Relaxed structures: Yb3Ge5 on InAs(110)

The contact is strained to fit the semiconductor's face, in one or more orientations, and the learned potential PET-MAD chose the terminations. DFT then relaxed each cell, with the semiconductor's middle held.

A periodic cell with two interfaces (As46Ge40In46Yb33), relaxed in r2SCAN:
165
Lattice="8.6379 0 0 0 12.2159 0 4.1714 2.8769 41.1045" pbc="T T T"
As 2.159 1.527 1.08
As 6.478 1.527 1.08
In 4.319 6.108 1.08
In 8.638 6.108 1.08
As 2.159 7.635 1.08
As 6.478 7.635 1.08
In 4.319 12.216 1.08
In 8.638 12.216 1.08
In 2.16 3.054 3.239
In 6.478 3.054 3.239
As 4.319 4.581 3.239
As 8.638 4.581 3.239
In 2.16 9.162 3.239
In 6.478 9.162 3.239
As 4.319 10.689 3.239
As 8.638 10.689 3.239
As 2.16 1.527 5.399
As 6.478 1.527 5.399
In 4.319 6.108 5.399
In 8.638 6.108 5.399
As 2.16 7.635 5.399
As 6.478 7.635 5.399
In 4.319 12.216 5.399
In 8.638 12.216 5.399
In 2.157 3.044 7.593
In 6.475 3.044 7.592
As 4.316 4.584 7.603
As 8.635 4.583 7.602
In 2.156 9.145 7.607
In 6.475 9.146 7.607
As 4.315 10.687 7.56
As 8.634 10.687 7.561
In 4.313 12.207 9.705
In 8.632 12.207 9.706
In 4.313 6.148 9.763
In 8.632 6.149 9.762
As 2.154 7.686 9.793
As 6.473 7.686 9.792
As 2.154 1.616 9.887
As 6.473 1.616 9.885
As 4.311 10.669 12.036
As 8.631 10.67 12.037
As 4.311 5.037 12.156
As 8.628 5.038 12.155
In 2.15 3.459 12.277
In 6.47 3.457 12.274
In 2.152 8.748 12.33
In 6.471 8.752 12.326
Yb 2.152 12.507 12.449
Yb 6.47 12.507 12.449
Yb 4.307 6.678 14.615
Yb 8.628 6.677 14.613
Yb 4.31 2.717 14.658
Yb 8.627 2.716 14.659
Yb 4.308 10.719 15.002
Yb 8.627 10.72 15.002
Ge 2.149 4.682 15.43
Ge 6.467 4.683 15.433
Ge 2.148 8.747 15.48
Ge 6.468 8.744 15.473
Ge 2.149 12.739 15.482
Ge 6.467 12.741 15.484
Ge 2.148 2.644 16.885
Ge 6.467 2.642 16.891
Ge 2.147 6.67 16.936
Ge 6.467 6.673 16.939
Ge 2.147 10.777 17.399
Ge 6.466 10.789 17.398
Yb 4.306 4.656 18
Yb 8.627 4.655 17.998
Yb 4.309 8.56 18.018
Yb 8.624 8.559 18.016
Yb 4.305 12.971 17.957
Yb 8.628 12.971 17.956
Ge 2.148 2.881 19.391
Ge 6.466 2.878 19.392
Ge 6.466 6.341 19.482
Ge 2.147 6.361 19.479
Ge 2.146 12.588 20.044
Ge 6.466 12.572 20.049
Ge 6.466 8.836 20.149
Ge 2.146 8.852 20.134
Yb 4.312 10.748 21.329
Yb 8.619 10.748 21.325
Yb 4.312 2.399 21.417
Yb 8.62 2.398 21.415
Yb 4.308 6.941 21.492
Yb 8.622 6.942 21.491
Ge 10.783 4.72 21.922
Ge 6.46 4.715 21.954
Ge 10.785 12.466 22.649
Ge 6.467 9.042 22.739
Ge 10.783 9.071 22.719
Ge 6.469 12.475 22.688
Ge 10.791 2.65 23.503
Ge 6.461 2.658 23.544
Ge 10.785 6.692 23.619
Ge 6.465 6.677 23.658
Yb 4.286 4.654 24.587
Yb 8.641 4.662 24.584
Yb 4.291 12.979 24.825
Yb 8.644 12.977 24.808
Yb 8.64 8.545 24.924
Yb 4.292 8.555 24.924
Ge 6.475 10.797 25.353
Ge 10.772 10.712 25.472
Ge 6.484 2.942 26.043
Ge 10.749 2.881 25.987
Ge 6.46 6.286 26.147
Ge 10.789 6.355 26.122
Ge 6.506 12.821 27.046
Ge 6.468 8.697 27.125
Ge 10.753 12.793 27.085
Ge 10.773 8.695 27.259
Yb 4.317 10.847 27.75
Yb 8.623 10.84 27.805
Yb 4.232 2.612 28.084
Yb 8.668 2.618 28.284
Yb 8.606 6.522 28.307
Yb 4.305 6.583 28.329
As 10.793 4.611 28.884
As 6.409 4.505 29.088
In 6.621 8.961 29.829
As 4.499 12.572 30.008
In 10.699 9.435 30.15
In 6.794 11.53 31.054
As 8.69 13.541 31.081
Yb 6.073 2.526 31.155
In 10.767 5.756 31.219
As 4.264 7.69 31.164
As 8.547 7.496 31.27
In 6.378 5.85 31.392
In 11.257 12.803 31.838
As 10.742 10.615 33.448
In 3.778 2.688 33.487
In 8.466 2.778 33.456
As 6.136 4.237 33.537
As 10.501 4.492 33.535
In 4.238 9.027 33.534
In 8.565 9.019 33.538
As 6.406 10.543 33.523
In 6.331 5.931 35.706
In 10.65 5.931 35.706
As 4.171 7.458 35.706
As 8.49 7.458 35.706
In 6.331 12.039 35.706
In 10.65 12.039 35.706
As 4.171 13.566 35.706
As 8.49 13.566 35.706
In 4.171 2.877 37.865
In 8.49 2.877 37.865
As 6.331 4.404 37.865
As 10.65 4.404 37.865
In 4.171 8.985 37.865
In 8.49 8.985 37.865
As 6.331 10.512 37.865
As 10.65 10.512 37.865
In 6.331 5.931 40.025
In 10.65 5.931 40.025
As 4.171 7.458 40.025
As 8.49 7.458 40.025
In 6.331 12.039 40.025
In 10.65 12.039 40.025
As 4.171 13.566 40.025
As 8.49 13.566 40.025
